Relaxed structures from a DFT study of BuOH adsorbed on Co(0001), with a full layer of H in fcc hollows

They can include metastable forms and reference structures, such as a clean host or a free molecule. Learned potentials proposed many of the starting structures, and made any amorphous part.

A slab (C4Co64H26O, net moment 115.7 μB), relaxed in r2SCAN+rVV10 with the first 32 atoms held:
95
Lattice="9.8533 0 0 -4.9267 8.5332 0 0 0 28" pbc="T T F"
Co 0 1.422 5
Co 2.463 1.422 5
Co 4.927 1.422 5
Co 7.39 1.422 5
Co -1.232 3.555 5
Co 1.232 3.555 5
Co 3.695 3.555 5
Co 6.158 3.555 5
Co -2.463 5.689 5
Co 0 5.689 5
Co 2.463 5.689 5
Co 4.927 5.689 5
Co -3.695 7.822 5
Co -1.232 7.822 5
Co 1.232 7.822 5
Co 3.695 7.822 5
Co 1.232 0.711 7.001
Co 3.695 0.711 7.001
Co 6.158 0.711 7.001
Co 8.622 0.711 7.001
Co 0 2.844 7.001
Co 2.463 2.844 7.001
Co 4.927 2.844 7.001
Co 7.39 2.844 7.001
Co -1.232 4.978 7.001
Co 1.232 4.978 7.001
Co 3.695 4.978 7.001
Co 6.158 4.978 7.001
Co -2.463 7.111 7.001
Co 0 7.111 7.001
Co 2.463 7.111 7.001
Co 4.927 7.111 7.001
Co 1.206 3.57 9.05
Co -0.024 1.436 9.054
Co 2.438 1.436 9.052
Co 4.903 1.437 9.051
Co 7.366 1.438 9.054
Co -1.257 3.57 9.054
Co 3.671 3.57 9.051
Co 6.135 3.571 9.053
Co -2.488 5.702 9.054
Co -0.026 5.703 9.054
Co 2.439 5.703 9.053
Co 4.903 5.704 9.054
Co -3.719 7.836 9.055
Co -1.256 7.835 9.051
Co 1.207 7.836 9.054
Co 3.671 7.836 9.053
Co 1.206 0.725 11.03
Co 3.677 0.725 11.027
Co 6.137 0.724 11.034
Co 8.594 0.728 11.036
Co -0.03 2.862 11.034
Co 2.441 2.861 11.025
Co 4.903 2.858 11.033
Co 7.37 2.856 11.038
Co -1.253 4.992 11.036
Co 1.205 4.994 11.035
Co 3.673 4.993 11.03
Co 6.134 4.996 11.04
Co -2.489 7.117 11.039
Co -0.023 7.124 11.037
Co 2.439 7.125 11.037
Co 4.907 7.122 11.04
H 2.457 0.001 11.933
H 9.815 0.004 11.95
H 3.669 2.143 11.947
H 1.207 2.159 11.937
H 2.442 4.285 11.947
H 4.911 0.013 11.958
H 7.369 0.012 11.963
H 6.138 2.144 11.958
H 8.607 2.143 11.971
H -0.017 4.277 11.966
H 4.907 4.277 11.957
H 7.368 4.277 11.96
H -1.254 6.416 11.966
H 1.212 6.411 11.965
H 3.676 6.415 11.959
H 6.139 6.419 11.983
H 3.423 0.72 13.947
H 2.299 2.978 13.958
H 4.778 2.756 14.155
H 3.75 5.058 14.215
H -3.56 8.232 14.288
O 1.389 0.655 14.395
C 2.72 1.042 14.731
C 2.758 2.549 14.856
C 4.174 3.087 15.01
C 4.211 4.606 15.098
H 5.236 4.978 15.164
H 3.036 0.57 15.671
H 2.134 2.86 15.7
H 4.643 2.651 15.899
H 3.665 4.965 15.973

A slab (C4Co64H26O, net moment 115.7 μB), relaxed in r2SCAN+rVV10 with the first 32 atoms held:
95
Lattice="9.8533 0 0 -4.9267 8.5332 0 0 0 28" pbc="T T F"
Co 0 1.422 5
Co 2.463 1.422 5
Co 4.927 1.422 5
Co 7.39 1.422 5
Co -1.232 3.555 5
Co 1.232 3.555 5
Co 3.695 3.555 5
Co 6.158 3.555 5
Co -2.463 5.689 5
Co 0 5.689 5
Co 2.463 5.689 5
Co 4.927 5.689 5
Co -3.695 7.822 5
Co -1.232 7.822 5
Co 1.232 7.822 5
Co 3.695 7.822 5
Co 1.232 0.711 7.001
Co 3.695 0.711 7.001
Co 6.158 0.711 7.001
Co 8.622 0.711 7.001
Co 0 2.844 7.001
Co 2.463 2.844 7.001
Co 4.927 2.844 7.001
Co 7.39 2.844 7.001
Co -1.232 4.978 7.001
Co 1.232 4.978 7.001
Co 3.695 4.978 7.001
Co 6.158 4.978 7.001
Co -2.463 7.111 7.001
Co 0 7.111 7.001
Co 2.463 7.111 7.001
Co 4.927 7.111 7.001
Co -0.024 1.437 9.052
Co 2.438 1.437 9.054
Co 4.901 1.437 9.052
Co 7.365 1.437 9.052
Co -1.256 3.57 9.053
Co 1.207 3.571 9.054
Co 3.67 3.569 9.053
Co 6.133 3.57 9.053
Co -2.488 5.703 9.055
Co -0.025 5.702 9.055
Co 2.438 5.703 9.054
Co 4.901 5.702 9.054
Co -3.719 7.836 9.054
Co -1.256 7.836 9.054
Co 1.207 7.835 9.053
Co 3.67 7.835 9.052
Co 1.21 0.726 11.037
Co 3.667 0.725 11.034
Co 6.133 0.725 11.028
Co 8.599 0.724 11.028
Co -0.02 2.86 11.034
Co 2.437 2.857 11.037
Co 4.902 2.859 11.034
Co 7.364 2.861 11.032
Co -1.256 4.99 11.036
Co 1.208 4.994 11.04
Co 3.67 4.99 11.033
Co 6.134 4.993 11.038
Co -2.489 7.125 11.04
Co -0.022 7.121 11.035
Co 2.437 7.121 11.038
Co 4.905 7.122 11.033
H 4.898 0.012 11.95
H 7.37 0.004 11.946
H 8.603 2.15 11.945
H 2.442 0.012 11.966
H 9.838 0.01 11.951
H 1.208 2.144 11.967
H 3.672 2.144 11.957
H 6.138 2.144 11.95
H -0.022 4.278 11.964
H 2.443 4.275 11.962
H 4.907 4.282 11.958
H 7.367 4.281 11.961
H -1.253 6.411 11.961
H 1.217 6.416 11.975
H 3.67 6.415 11.957
H 6.138 6.41 11.967
H 2.525 7.167 13.947
H 8.627 0.685 13.968
H 6.108 0.623 14.054
H 7.347 2.796 14.096
H 4.82 2.803 14.17
O 3.077 7.375 14.71
C 8.074 0.257 14.821
C 6.712 0.918 14.924
C 6.798 2.439 14.976
C 5.429 3.102 15.028
H 5.502 4.191 15.019
H 8.667 0.454 15.717
H 6.188 0.534 15.806
H 7.393 2.743 15.845
H 4.885 2.81 15.93

A slab (C4Co64H26O, net moment 115.7 μB), relaxed in r2SCAN+rVV10 with the first 32 atoms held:
95
Lattice="9.8533 0 0 -4.9267 8.5332 0 0 0 28" pbc="T T F"
Co 0 1.422 5
Co 2.463 1.422 5
Co 4.927 1.422 5
Co 7.39 1.422 5
Co -1.232 3.555 5
Co 1.232 3.555 5
Co 3.695 3.555 5
Co 6.158 3.555 5
Co -2.463 5.689 5
Co 0 5.689 5
Co 2.463 5.689 5
Co 4.927 5.689 5
Co -3.695 7.822 5
Co -1.232 7.822 5
Co 1.232 7.822 5
Co 3.695 7.822 5
Co 1.232 0.711 7.001
Co 3.695 0.711 7.001
Co 6.158 0.711 7.001
Co 8.622 0.711 7.001
Co 0 2.844 7.001
Co 2.463 2.844 7.001
Co 4.927 2.844 7.001
Co 7.39 2.844 7.001
Co -1.232 4.978 7.001
Co 1.232 4.978 7.001
Co 3.695 4.978 7.001
Co 6.158 4.978 7.001
Co -2.463 7.111 7.001
Co 0 7.111 7.001
Co 2.463 7.111 7.001
Co 4.927 7.111 7.001
Co -0.024 1.438 9.051
Co 2.442 1.438 9.051
Co 4.905 1.438 9.055
Co 7.367 1.437 9.055
Co -1.256 3.571 9.053
Co 1.209 3.571 9.053
Co 3.673 3.571 9.055
Co 6.134 3.571 9.055
Co -2.487 5.704 9.053
Co -0.022 5.704 9.054
Co 2.44 5.704 9.056
Co 4.904 5.704 9.055
Co -3.718 7.837 9.051
Co -1.254 7.837 9.053
Co 1.209 7.838 9.055
Co 3.672 7.837 9.054
Co 1.211 0.726 11.022
Co 3.675 0.728 11.035
Co 6.136 0.726 11.039
Co 8.598 0.728 11.033
Co -0.024 2.863 11.033
Co 2.445 2.862 11.033
Co 4.903 2.858 11.04
Co 7.366 2.861 11.034
Co -1.254 4.992 11.033
Co 1.209 4.993 11.039
Co 3.675 4.995 11.038
Co 6.137 4.992 11.039
Co -2.486 7.125 11.031
Co -0.02 7.127 11.036
Co 2.442 7.126 11.039
Co 4.906 7.122 11.034
H 2.445 0.013 11.947
H 9.84 0.012 11.943
H 1.206 2.152 11.944
H 4.906 0.013 11.964
H 7.37 0.013 11.963
H 3.673 2.144 11.967
H 6.14 2.146 11.964
H 8.607 2.152 11.954
H -0.02 4.278 11.963
H 2.446 4.281 11.963
H 4.91 4.28 11.964
H 7.37 4.282 11.963
H -1.249 6.413 11.953
H 1.213 6.412 11.966
H 3.677 6.416 11.966
H 6.143 6.411 11.959
H 0.139 3.008 13.926
H 8.993 0.86 14.021
H 1.647 1.16 14.064
H 5.542 7.416 14.176
H -1.794 7.647 14.209
O -0.395 2.775 14.694
C -0.335 1.363 14.849
C 1.084 0.832 14.949
C -3.786 7.845 15.038
H -2.332 6.223 15.101
C -2.36 7.314 15.083
H 8.96 1.143 15.762
H 1.58 1.286 15.814
H -4.336 7.51 15.924
H -1.834 7.678 15.969

A slab (C4Co64H26O, net moment 115.7 μB), relaxed in r2SCAN+rVV10 with the first 32 atoms held:
95
Lattice="9.8533 0 0 -4.9267 8.5332 0 0 0 28" pbc="T T F"
Co 0 1.422 5
Co 2.463 1.422 5
Co 4.927 1.422 5
Co 7.39 1.422 5
Co -1.232 3.555 5
Co 1.232 3.555 5
Co 3.695 3.555 5
Co 6.158 3.555 5
Co -2.463 5.689 5
Co 0 5.689 5
Co 2.463 5.689 5
Co 4.927 5.689 5
Co -3.695 7.822 5
Co -1.232 7.822 5
Co 1.232 7.822 5
Co 3.695 7.822 5
Co 1.232 0.711 7.001
Co 3.695 0.711 7.001
Co 6.158 0.711 7.001
Co 8.622 0.711 7.001
Co 0 2.844 7.001
Co 2.463 2.844 7.001
Co 4.927 2.844 7.001
Co 7.39 2.844 7.001
Co -1.232 4.978 7.001
Co 1.232 4.978 7.001
Co 3.695 4.978 7.001
Co 6.158 4.978 7.001
Co -2.463 7.111 7.001
Co 0 7.111 7.001
Co 2.463 7.111 7.001
Co 4.927 7.111 7.001
Co 3.669 7.838 9.049
Co -0.025 1.437 9.052
Co 2.44 1.438 9.054
Co 4.901 1.437 9.055
Co 7.364 1.438 9.054
Co -1.258 3.571 9.054
Co 1.207 3.57 9.053
Co 3.67 3.571 9.055
Co 6.133 3.569 9.054
Co -2.489 5.703 9.053
Co -0.025 5.704 9.055
Co 2.438 5.703 9.054
Co 4.902 5.702 9.051
Co -3.719 7.838 9.051
Co -1.257 7.838 9.053
Co 1.206 7.838 9.054
Co 1.212 0.729 11.027
Co 3.674 0.728 11.043
Co 6.134 0.724 11.036
Co 8.591 0.731 11.031
Co -0.032 2.862 11.034
Co 2.445 2.864 11.039
Co 4.897 2.858 11.038
Co 7.371 2.858 11.04
Co -1.256 4.994 11.038
Co 1.209 4.988 11.037
Co 3.669 4.994 11.037
Co 6.134 4.99 11.032
Co -2.486 7.122 11.033
Co -0.028 7.127 11.036
Co 2.44 7.127 11.033
Co 4.9 7.121 11.021
H 2.457 0.004 11.949
H 9.826 0.008 11.924
H 1.208 2.169 11.94
H 6.133 6.413 11.948
H 4.905 0.015 11.968
H 7.367 0.011 11.961
H 3.667 2.139 11.978
H 6.138 2.148 11.957
H 8.606 2.14 11.974
H -0.022 4.28 11.964
H 2.444 4.282 11.972
H 4.906 4.28 11.96
H 7.368 4.281 11.963
H -1.255 6.412 11.967
H 1.207 6.412 11.951
H 3.674 6.416 11.956
H -3.413 7.389 14.018
H 4.052 8.224 14.017
H 2.258 1.032 14.279
H 4.602 5.795 14.256
H 2.191 6.519 14.267
O 1.314 0.892 14.402
C -3.823 8.066 14.782
C 4.542 7.837 14.918
C 4.186 6.367 15.095
C 2.682 6.141 15.168
H 2.436 5.081 15.259
H -3.312 7.846 15.729
H 4.157 8.429 15.755
H 4.667 5.974 15.998
H 2.247 6.663 16.023

A slab (C4Co64H26O, net moment 98.7 μB), relaxed in rev-vdW-DF2 with the first 32 atoms held:
95
Lattice="9.8918 0 0 -4.9459 8.5665 0 0 0 28.1092" pbc="T T F"
Co 0 1.428 5.019
Co 2.473 1.428 5.019
Co 4.946 1.428 5.019
Co 7.419 1.428 5.019
Co -1.237 3.569 5.019
Co 1.237 3.569 5.019
Co 3.709 3.569 5.019
Co 6.182 3.569 5.019
Co -2.473 5.711 5.019
Co 0 5.711 5.019
Co 2.473 5.711 5.019
Co 4.946 5.711 5.019
Co -3.709 7.853 5.019
Co -1.237 7.853 5.019
Co 1.237 7.853 5.019
Co 3.709 7.853 5.019
Co 1.237 0.714 7.028
Co 3.709 0.714 7.028
Co 6.182 0.714 7.028
Co 8.656 0.714 7.028
Co 0 2.855 7.028
Co 2.473 2.855 7.028
Co 4.946 2.855 7.028
Co 7.419 2.855 7.028
Co -1.237 4.997 7.028
Co 1.237 4.997 7.028
Co 3.709 4.997 7.028
Co 6.182 4.997 7.028
Co -2.473 7.139 7.028
Co 0 7.139 7.028
Co 2.473 7.139 7.028
Co 4.946 7.139 7.028
Co -0.002 1.429 9.049
Co 2.471 1.428 9.048
Co 4.945 1.429 9.046
Co 7.418 1.429 9.047
Co -1.238 3.571 9.048
Co 1.234 3.571 9.046
Co 3.708 3.571 9.046
Co 6.181 3.571 9.048
Co -2.474 5.712 9.047
Co -0.002 5.712 9.048
Co 2.471 5.712 9.047
Co 4.945 5.713 9.047
Co -3.711 7.853 9.049
Co -1.238 7.853 9.047
Co 1.235 7.854 9.048
Co 3.708 7.854 9.049
Co 1.233 0.716 11.031
Co 3.709 0.715 11.024
Co 6.181 0.716 11.028
Co 8.652 0.716 11.03
Co -0.003 2.858 11.029
Co 2.469 2.858 11.024
Co 4.944 2.857 11.026
Co 7.418 2.856 11.031
Co -1.238 4.998 11.031
Co 1.233 4.999 11.028
Co 3.708 5 11.025
Co 6.181 4.999 11.03
Co -2.475 7.138 11.03
Co -0.002 7.14 11.03
Co 2.47 7.141 11.03
Co 4.944 7.141 11.031
H 4.943 0.004 11.949
H 3.701 2.144 11.939
H 1.23 2.153 11.946
H 2.468 4.29 11.944
H 4.94 4.286 11.947
H -2.47 8.563 11.94
H 7.412 0.004 11.954
H -1.238 2.144 11.955
H 6.177 2.144 11.951
H -0.003 4.286 11.954
H 7.412 4.285 11.954
H -1.243 6.43 11.954
H 1.231 6.427 11.954
H 3.705 6.429 11.951
H 6.177 6.432 11.957
H 4.931 8.565 11.952
H 3.515 0.74 13.985
H 2.386 3.003 14.008
H 4.884 2.807 14.182
H 3.836 5.115 14.252
H -3.48 8.261 14.428
O 1.488 0.662 14.516
C 2.834 1.067 14.798
C 2.863 2.58 14.91
C 4.28 3.135 15.048
C 4.307 4.66 15.138
H 5.338 5.041 15.202
H 3.193 0.603 15.737
H 2.241 2.894 15.767
H 4.766 2.701 15.939
H 3.759 5.016 16.023

A slab (C4Co64H26O, net moment 100.5 μB), relaxed in vdW-DF2 with the first 32 atoms held:
95
Lattice="10.2031 0 0 -5.1016 8.8362 0 0 0 28.994" pbc="T T F"
Co 0 1.472 5.178
Co 2.55 1.472 5.178
Co 5.102 1.472 5.178
Co 7.652 1.472 5.178
Co -1.276 3.681 5.178
Co 1.276 3.681 5.178
Co 3.826 3.681 5.178
Co 6.377 3.681 5.178
Co -2.55 5.891 5.178
Co 0 5.891 5.178
Co 2.55 5.891 5.178
Co 5.102 5.891 5.178
Co -3.826 8.1 5.178
Co -1.276 8.1 5.178
Co 1.276 8.1 5.178
Co 3.826 8.1 5.178
Co 1.276 0.736 7.25
Co 3.826 0.736 7.25
Co 6.377 0.736 7.25
Co 8.928 0.736 7.25
Co 0 2.945 7.25
Co 2.55 2.945 7.25
Co 5.102 2.945 7.25
Co 7.652 2.945 7.25
Co -1.276 5.155 7.25
Co 1.276 5.155 7.25
Co 3.826 5.155 7.25
Co 6.377 5.155 7.25
Co -2.55 7.363 7.25
Co 0 7.363 7.25
Co 2.55 7.363 7.25
Co 5.102 7.363 7.25
Co -0.004 1.474 9.334
Co 2.547 1.473 9.331
Co 5.099 1.474 9.33
Co 7.649 1.474 9.333
Co -1.279 3.684 9.333
Co 1.271 3.684 9.331
Co 3.824 3.684 9.329
Co 6.375 3.684 9.333
Co -2.554 5.892 9.333
Co -0.004 5.892 9.333
Co 2.547 5.893 9.332
Co 5.099 5.893 9.332
Co -3.83 8.101 9.334
Co -1.279 8.1 9.332
Co 1.272 8.101 9.334
Co 3.823 8.101 9.334
Co 1.268 0.738 11.38
Co 3.823 0.737 11.371
Co 6.373 0.739 11.379
Co 8.922 0.739 11.381
Co -0.007 2.949 11.378
Co 2.544 2.949 11.368
Co 5.098 2.948 11.374
Co 7.648 2.947 11.382
Co -1.28 5.156 11.382
Co 1.269 5.157 11.378
Co 3.821 5.158 11.374
Co 6.372 5.158 11.381
Co -2.556 7.363 11.38
Co -0.005 7.365 11.381
Co 2.545 7.366 11.381
Co 5.097 7.366 11.382
H 2.55 -0.001 12.259
H 5.093 0.006 12.27
H 7.642 0.004 12.273
H 10.186 0 12.271
H 1.267 2.222 12.259
H 3.814 2.212 12.255
H 6.366 2.214 12.272
H 8.921 2.213 12.274
H -0.007 4.423 12.273
H 2.542 4.424 12.261
H 5.092 4.421 12.266
H 7.642 4.422 12.274
H -1.286 6.633 12.274
H 1.266 6.63 12.273
H 3.818 6.631 12.271
H 6.368 6.635 12.279
H 3.558 0.806 14.504
H 2.448 3.088 14.475
H 4.951 2.905 14.683
H 3.918 5.22 14.693
O 1.514 0.745 14.998
H -3.615 8.613 14.954
C 2.884 1.156 15.297
C 2.912 2.682 15.381
C 4.34 3.244 15.528
C 4.368 4.784 15.59
H 5.393 5.157 15.664
H 3.211 0.709 16.243
H 2.29 3.005 16.224
H 4.808 2.834 16.43
H 3.811 5.153 16.455
